Relaxed crystal structures

K2Pb7 (P-3m1), relaxed in r2SCAN:
{"group": "P-3m1", "cell": {"a": 7.218, "c": 6.976}, "sites": [["K", "2d", "1/3", "2/3", 0.1441], ["Pb", "1a", 0, 0, 0], ["Pb", "6i", 0.1797, 0.8203, 0.6606]]}

K2In7 (P-3m1), relaxed in r2SCAN:
{"group": "P-3m1", "cell": {"a": 6.673, "c": 6.925}, "sites": [["K", "2d", "1/3", "2/3", 0.1262], ["In", "1a", 0, 0, 0], ["In", "6i", 0.1757, 0.8243, 0.6612]]}

K2HgIn6 (P-3m1), relaxed in r2SCAN:
{"group": "P-3m1", "cell": {"a": 6.601, "c": 6.976}, "sites": [["K", "2d", "1/3", "2/3", 0.121], ["Hg", "1a", 0, 0, 0], ["In", "6i", 0.1736, 0.8264, 0.6634]]}

K2Bi7 (P-3m1), relaxed in r2SCAN:
{"group": "P-3m1", "cell": {"a": 7.424, "c": 6.888}, "sites": [["K", "2d", "1/3", "2/3", 0.1634], ["Bi", "1a", 0, 0, 0], ["Bi", "6i", 0.1906, 0.8094, 0.6667]]}

K2MgIn6 (P-3m1), relaxed in r2SCAN:
{"group": "P-3m1", "cell": {"a": 6.584, "c": 7.062}, "sites": [["K", "2d", "1/3", "2/3", 0.1238], ["Mg", "1a", 0, 0, 0], ["In", "6i", 0.1728, 0.8272, 0.6624]]}

K2Al7 (P-3m1), relaxed in r2SCAN:
{"group": "P-3m1", "cell": {"a": 6.012, "c": 6.437}, "sites": [["K", "2d", "1/3", "2/3", 0.119], ["Al", "1a", 0, 0, 0], ["Al", "6i", 0.1717, 0.8283, 0.6537]]}

K2MgPb6 (P-3m1), relaxed in r2SCAN:
{"group": "P-3m1", "cell": {"a": 7.172, "c": 6.713}, "sites": [["K", "2d", "1/3", "2/3", 0.1545], ["Mg", "1a", 0, 0, 0], ["Pb", "6i", 0.1725, 0.8275, 0.6688]]}

K2LiPb6 (P-3m1), relaxed in r2SCAN:
{"group": "P-3m1", "cell": {"a": 7.055, "c": 6.802}, "sites": [["K", "2d", "1/3", "2/3", 0.1504], ["Li", "1a", 0, 0, 0], ["Pb", "6i", 0.1696, 0.8304, 0.67]]}

K2ScPb6 (P-3m1), relaxed in r2SCAN:
{"group": "P-3m1", "cell": {"a": 7.153, "c": 6.675}, "sites": [["K", "2d", "1/3", "2/3", 0.169], ["Sc", "1a", 0, 0, 0], ["Pb", "6i", 0.1742, 0.8258, 0.6722]]}

K2MgBi6 (P-3m1), relaxed in r2SCAN:
{"group": "P-3m1", "cell": {"a": 7.224, "c": 6.737}, "sites": [["K", "2d", "1/3", "2/3", 0.1809], ["Mg", "1a", 0, 0, 0], ["Bi", "6i", 0.1854, 0.8146, 0.6831]]}

K2Cd7 (P-3m1), relaxed in r2SCAN:
{"group": "P-3m1", "cell": {"a": 6.477, "c": 6.795}, "sites": [["K", "2d", "1/3", "2/3", 0.1318], ["Cd", "1a", 0, 0, 0], ["Cd", "6i", 0.1761, 0.8239, 0.661]]}

K2GaPb6 (P-3m1), relaxed in r2SCAN:
{"group": "P-3m1", "cell": {"a": 7.242, "c": 6.439}, "sites": [["K", "2d", "1/3", "2/3", 0.1644], ["Ga", "1a", 0, 0, 0], ["Pb", "6i", 0.1696, 0.8304, 0.6824]]}
